Relaxed structures: V6SiAs

In V6SiAs, every V atom was replaced by Ti, Mo or W. Each began in the structure of V6SiAs, and the atoms and the lattice relaxed within its symmetry.

V6SiAs (Pm-3), relaxed in PBEsol (our DFT code):
{"group": "Pm-3", "cell": {"a": 4.662}, "sites": [["As", "1b", 0.5, 0.5, 0.5], ["Si", "1a", 0, 0, 0], ["V", "6f", 0, 0.5, 0.245]]}

V6SiAs (Pm-3), relaxed in BLYP (VASP):
{"group": "Pm-3", "cell": {"a": 4.782}, "sites": [["As", "1b", 0.5, 0.5, 0.5], ["Si", "1a", 0, 0, 0], ["V", "6f", 0, 0.5, 0.2422]]}

V6SiAs (Pm-3), relaxed in LAK (VASP):
{"group": "Pm-3", "cell": {"a": 4.745}, "sites": [["As", "1b", 0.5, 0.5, 0.5], ["Si", "1a", 0, 0, 0], ["V", "6f", 0, 0.5, 0.2464]]}

V6SiAs (Pm-3), relaxed in r2SCAN-L (VASP):
{"group": "Pm-3", "cell": {"a": 4.706}, "sites": [["As", "1b", 0.5, 0.5, 0.5], ["Si", "1a", 0, 0, 0], ["V", "6f", 0, 0.5, 0.2457]]}

V6SiAs (Pm-3), relaxed in HSEsol (our DFT code):
{"group": "Pm-3", "cell": {"a": 4.637}, "sites": [["As", "1b", 0.5, 0.5, 0.5], ["Si", "1a", 0, 0, 0], ["V", "6f", 0, 0.5, 0.2456]]}

V6SiAs (Pm-3), relaxed in HSE06 (our DFT code):
{"group": "Pm-3", "cell": {"a": 4.674}, "sites": [["As", "1b", 0.5, 0.5, 0.5], ["Si", "1a", 0, 0, 0], ["V", "6f", 0, 0.5, 0.2463]]}

Ti6SiAs (Pm-3), relaxed in PBEsol (our DFT code):
{"group": "Pm-3", "cell": {"a": 4.948}, "sites": [["As", "1b", 0.5, 0.5, 0.5], ["Si", "1a", 0, 0, 0], ["Ti", "6f", 0, 0.5, 0.2468]]}

Ti6SiAs (Pm-3), relaxed in BLYP (VASP):
{"group": "Pm-3", "cell": {"a": 5.075}, "sites": [["As", "1b", 0.5, 0.5, 0.5], ["Si", "1a", 0, 0, 0], ["Ti", "6f", 0, 0.5, 0.2465]]}

Ti6SiAs (Pm-3), relaxed in LAK (VASP):
{"group": "Pm-3", "cell": {"a": 5.056}, "sites": [["As", "1b", 0.5, 0.5, 0.5], ["Si", "1a", 0, 0, 0], ["Ti", "6f", 0, 0.5, 0.2473]]}

Ti6SiAs (Pm-3), relaxed in r2SCAN-L (VASP):
{"group": "Pm-3", "cell": {"a": 4.998}, "sites": [["As", "1b", 0.5, 0.5, 0.5], ["Si", "1a", 0, 0, 0], ["Ti", "6f", 0, 0.5, 0.2467]]}

Ti6SiAs (Pm-3), relaxed in HSEsol (our DFT code):
{"group": "Pm-3", "cell": {"a": 4.938}, "sites": [["As", "1b", 0.5, 0.5, 0.5], ["Si", "1a", 0, 0, 0], ["Ti", "6f", 0, 0.5, 0.2468]]}

Ti6SiAs (Pm-3), relaxed in HSE06 (our DFT code):
{"group": "Pm-3", "cell": {"a": 4.982}, "sites": [["As", "1b", 0.5, 0.5, 0.5], ["Si", "1a", 0, 0, 0], ["Ti", "6f", 0, 0.5, 0.247]]}

Mo6SiAs (Pm-3), relaxed in r2SCAN (our DFT code):
{"group": "Pm-3", "cell": {"a": 4.909}, "sites": [["As", "1b", 0.5, 0.5, 0.5], ["Mo", "6f", 0, 0.5, 0.248], ["Si", "1a", 0, 0, 0]]}

Mo6SiAs (Pm-3), relaxed in PBEsol (our DFT code):
{"group": "Pm-3", "cell": {"a": 4.884}, "sites": [["As", "1b", 0.5, 0.5, 0.5], ["Mo", "6f", 0, 0.5, 0.2482], ["Si", "1a", 0, 0, 0]]}

Mo6SiAs (Pm-3), relaxed in BLYP (VASP):
{"group": "Pm-3", "cell": {"a": 5.012}, "sites": [["As", "1b", 0.5, 0.5, 0.5], ["Mo", "6f", 0, 0.5, 0.2472], ["Si", "1a", 0, 0, 0]]}

Mo6SiAs (Pm-3), relaxed in LAK (VASP):
{"group": "Pm-3", "cell": {"a": 4.964}, "sites": [["As", "1b", 0.5, 0.5, 0.5], ["Mo", "6f", 0, 0.5, 0.248], ["Si", "1a", 0, 0, 0]]}

Mo6SiAs (Pm-3), relaxed in r2SCAN-L (VASP):
{"group": "Pm-3", "cell": {"a": 4.928}, "sites": [["As", "1b", 0.5, 0.5, 0.5], ["Mo", "6f", 0, 0.5, 0.2479], ["Si", "1a", 0, 0, 0]]}

Mo6SiAs (Pm-3), relaxed in HSEsol (our DFT code):
{"group": "Pm-3", "cell": {"a": 4.852}, "sites": [["As", "1b", 0.5, 0.5, 0.5], ["Mo", "6f", 0, 0.5, 0.2483], ["Si", "1a", 0, 0, 0]]}

Mo6SiAs (Pm-3), relaxed in HSE06 (our DFT code):
{"group": "Pm-3", "cell": {"a": 4.881}, "sites": [["As", "1b", 0.5, 0.5, 0.5], ["Mo", "6f", 0, 0.5, 0.248], ["Si", "1a", 0, 0, 0]]}

W6SiAs (Pm-3), relaxed in PBEsol (our DFT code):
{"group": "Pm-3", "cell": {"a": 4.927}, "sites": [["As", "1b", 0.5, 0.5, 0.5], ["Si", "1a", 0, 0, 0], ["W", "6f", 0, 0.5, 0.2482]]}

W6SiAs (Pm-3), relaxed in BLYP (VASP):
{"group": "Pm-3", "cell": {"a": 5.055}, "sites": [["As", "1b", 0.5, 0.5, 0.5], ["Si", "1a", 0, 0, 0], ["W", "6f", 0, 0.5, 0.2473]]}

W6SiAs (Pm-3), relaxed in LAK (VASP):
{"group": "Pm-3", "cell": {"a": 4.991}, "sites": [["As", "1b", 0.5, 0.5, 0.5], ["Si", "1a", 0, 0, 0], ["W", "6f", 0, 0.5, 0.2481]]}

W6SiAs (Pm-3), relaxed in r2SCAN-L (VASP):
{"group": "Pm-3", "cell": {"a": 4.965}, "sites": [["As", "1b", 0.5, 0.5, 0.5], ["Si", "1a", 0, 0, 0], ["W", "6f", 0, 0.5, 0.248]]}

W6SiAs (Pm-3), relaxed in HSEsol (our DFT code):
{"group": "Pm-3", "cell": {"a": 4.901}, "sites": [["As", "1b", 0.5, 0.5, 0.5], ["Si", "1a", 0, 0, 0], ["W", "6f", 0, 0.5, 0.2484]]}

W6SiAs (Pm-3), relaxed in HSE06 (our DFT code):
{"group": "Pm-3", "cell": {"a": 4.929}, "sites": [["As", "1b", 0.5, 0.5, 0.5], ["Si", "1a", 0, 0, 0], ["W", "6f", 0, 0.5, 0.2483]]}

W6SiAs (Pm-3), held on the lattice of V6SiAs, relaxed in r2SCAN (our DFT code):
{"group": "Pm-3", "cell": {"a": 4.693}, "sites": [["As", "1b", 0.5, 0.5, 0.5], ["Si", "1a", 0, 0, 0], ["W", "6f", 0, 0.5, 0.2489]]}

W6SiAs (Pm-3), held on the lattice of V6SiAs, relaxed in PBEsol (our DFT code):
{"group": "Pm-3", "cell": {"a": 4.662}, "sites": [["As", "1b", 0.5, 0.5, 0.5], ["Si", "1a", 0, 0, 0], ["W", "6f", 0, 0.5, 0.249]]}

W6SiAs (Pm-3), held on the lattice of V6SiAs, relaxed in BLYP (VASP):
{"group": "Pm-3", "cell": {"a": 4.782}, "sites": [["As", "1b", 0.5, 0.5, 0.5], ["Si", "1a", 0, 0, 0], ["W", "6f", 0, 0.5, 0.2484]]}

W6SiAs (Pm-3), held on the lattice of V6SiAs, relaxed in LAK (VASP):
{"group": "Pm-3", "cell": {"a": 4.745}, "sites": [["As", "1b", 0.5, 0.5, 0.5], ["Si", "1a", 0, 0, 0], ["W", "6f", 0, 0.5, 0.2488]]}

W6SiAs (Pm-3), held on the lattice of V6SiAs, relaxed in r2SCAN-L (VASP):
{"group": "Pm-3", "cell": {"a": 4.706}, "sites": [["As", "1b", 0.5, 0.5, 0.5], ["Si", "1a", 0, 0, 0], ["W", "6f", 0, 0.5, 0.2488]]}

W6SiAs (Pm-3), held on the lattice of V6SiAs, relaxed in HSEsol (our DFT code):
{"group": "Pm-3", "cell": {"a": 4.637}, "sites": [["As", "1b", 0.5, 0.5, 0.5], ["Si", "1a", 0, 0, 0], ["W", "6f", 0, 0.5, 0.2491]]}

W6SiAs (Pm-3), held on the lattice of V6SiAs, relaxed in HSE06 (our DFT code):
{"group": "Pm-3", "cell": {"a": 4.673}, "sites": [["As", "1b", 0.5, 0.5, 0.5], ["Si", "1a", 0, 0, 0], ["W", "6f", 0, 0.5, 0.249]]}
